Relaxed crystal structures

Si8Te7S (P-1), relaxed in r2SCAN+D4:
{"group": "P-1", "cell": {"a": 9.096, "b": 9.092, "c": 12.045, "alpha": 74.02, "beta": 73.66, "gamma": 62.41}, "sites": [["Si", "2i", 0.096, 0.1933, 0.1249], ["Si", "2i", 0.0596, 0.4937, 0.6349], ["Si", "2i", 0.1285, 0.0347, 0.8749], ["Si", "2i", 0.1764, 0.7616, 0.3738], ["Si", "2i", 0.2908, 0.7611, 0.6483], ["Si", "2i", 0.3751, 0.4401, 0.1218], ["Si", "2i", 0.3775, 0.308, 0.8776], ["Si", "2i", 0.4315, 0.0044, 0.369], ["Te", "2i", 0.0528, 0.5046, 0.1372], ["Te", "2i", 0.1148, 0.0832, 0.3541], ["Te", "2i", 0.1339, 0.1702, 0.6444], ["Te", "2i", 0.2993, 0.7526, 0.1444], ["Te", "2i", 0.3871, 0.3182, 0.3507], ["Te", "2i", 0.3655, 0.439, 0.6512], ["Te", "2i", 0.4477, 0.9953, 0.8581], ["S", "2i", 0.1841, 0.7678, 0.8464]]}

SiTe (Fmmm), relaxed in r2SCAN+D4:
{"group": "Fmmm", "cell": {"a": 8.504, "b": 4.111, "c": 15.174}, "sites": [["Si", "8g", 0.1791, 0, 0], ["Te", "8i", 0, 0, 0.133]]}

Si8Se7S (P-1), relaxed in r2SCAN+D4:
{"group": "P-1", "cell": {"a": 8.47, "b": 8.47, "c": 11.069, "alpha": 74.68, "beta": 74.57, "gamma": 67.28}, "sites": [["Si", "2i", 0.1074, 0.1982, 0.1185], ["Si", "2i", 0.0704, 0.4927, 0.6229], ["Si", "2i", 0.1301, 0.0446, 0.8806], ["Si", "2i", 0.1772, 0.7585, 0.3796], ["Si", "2i", 0.3125, 0.7482, 0.6287], ["Si", "2i", 0.3694, 0.4472, 0.1161], ["Si", "2i", 0.3821, 0.3012, 0.8836], ["Si", "2i", 0.4274, 0.0072, 0.3782], ["Se", "2i", 0.0603, 0.4898, 0.1483], ["Se", "2i", 0.1351, 0.0663, 0.3469], ["Se", "2i", 0.1144, 0.1854, 0.6506], ["Se", "2i", 0.3098, 0.7392, 0.1495], ["Se", "2i", 0.3926, 0.3121, 0.3456], ["Se", "2i", 0.3597, 0.4402, 0.6558], ["Se", "2i", 0.4374, 1.0099, 0.8501], ["S", "2i", 0.1817, 0.7717, 0.8449]]}

Ge8TeSe7 (P-1), relaxed in r2SCAN+D4:
{"group": "P-1", "cell": {"a": 8.943, "b": 8.943, "c": 11.766, "alpha": 73.76, "beta": 73.93, "gamma": 62.31}, "sites": [["Ge", "2i", 0.1135, 0.212, 0.1291], ["Ge", "2i", 0.0908, 0.4742, 0.6223], ["Ge", "2i", 0.1512, 0.0532, 0.8719], ["Ge", "2i", 0.1614, 0.7758, 0.3755], ["Ge", "2i", 0.3495, 0.7169, 0.6178], ["Ge", "2i", 0.3443, 0.4653, 0.1317], ["Ge", "2i", 0.4057, 0.2858, 0.8692], ["Ge", "2i", 0.4115, 0.0267, 0.3761], ["Se", "2i", 0.0325, 0.5156, 0.1543], ["Se", "2i", 0.1109, 0.089, 0.3527], ["Se", "2i", 0.1406, 0.1611, 0.6486], ["Se", "2i", 0.282, 0.7674, 0.1527], ["Se", "2i", 0.352, 0.3434, 0.3554], ["Se", "2i", 0.3959, 0.4049, 0.6454], ["Se", "2i", 0.4673, 0.9851, 0.8479], ["Te", "2i", 0.2193, 0.727, 0.8579]]}

Ge8Te7S (P-1), relaxed in r2SCAN+D4:
{"group": "P-1", "cell": {"a": 9.371, "b": 9.369, "c": 12.382, "alpha": 73.9, "beta": 73.25, "gamma": 60.67}, "sites": [["Ge", "2i", 0.0838, 0.2051, 0.1261], ["Ge", "2i", 0.0756, 0.4809, 0.6323], ["Ge", "2i", 0.1441, 0.0216, 0.8729], ["Ge", "2i", 0.1672, 0.7711, 0.3732], ["Ge", "2i", 0.3105, 0.7429, 0.6432], ["Ge", "2i", 0.363, 0.4502, 0.1227], ["Ge", "2i", 0.3877, 0.2977, 0.8767], ["Ge", "2i", 0.4194, 0.0177, 0.371], ["Te", "2i", 0.0362, 0.5198, 0.1385], ["Te", "2i", 0.0999, 0.0967, 0.3555], ["Te", "2i", 0.1491, 0.1543, 0.6433], ["Te", "2i", 0.2851, 0.7677, 0.1425], ["Te", "2i", 0.3646, 0.3382, 0.3518], ["Te", "2i", 0.3881, 0.4158, 0.6482], ["Te", "2i", 0.4653, 0.9794, 0.8578], ["S", "2i", 0.2062, 0.746, 0.845]]}

GeS (Pnma), relaxed in r2SCAN+D4:
{"group": "Pnma", "cell": {"a": 10.618, "b": 3.597, "c": 4.453}, "sites": [["Ge", "4c", 0.1253, 0.25, 0.1321], ["S", "4c", 0.847, 0.25, 0.5105]]}
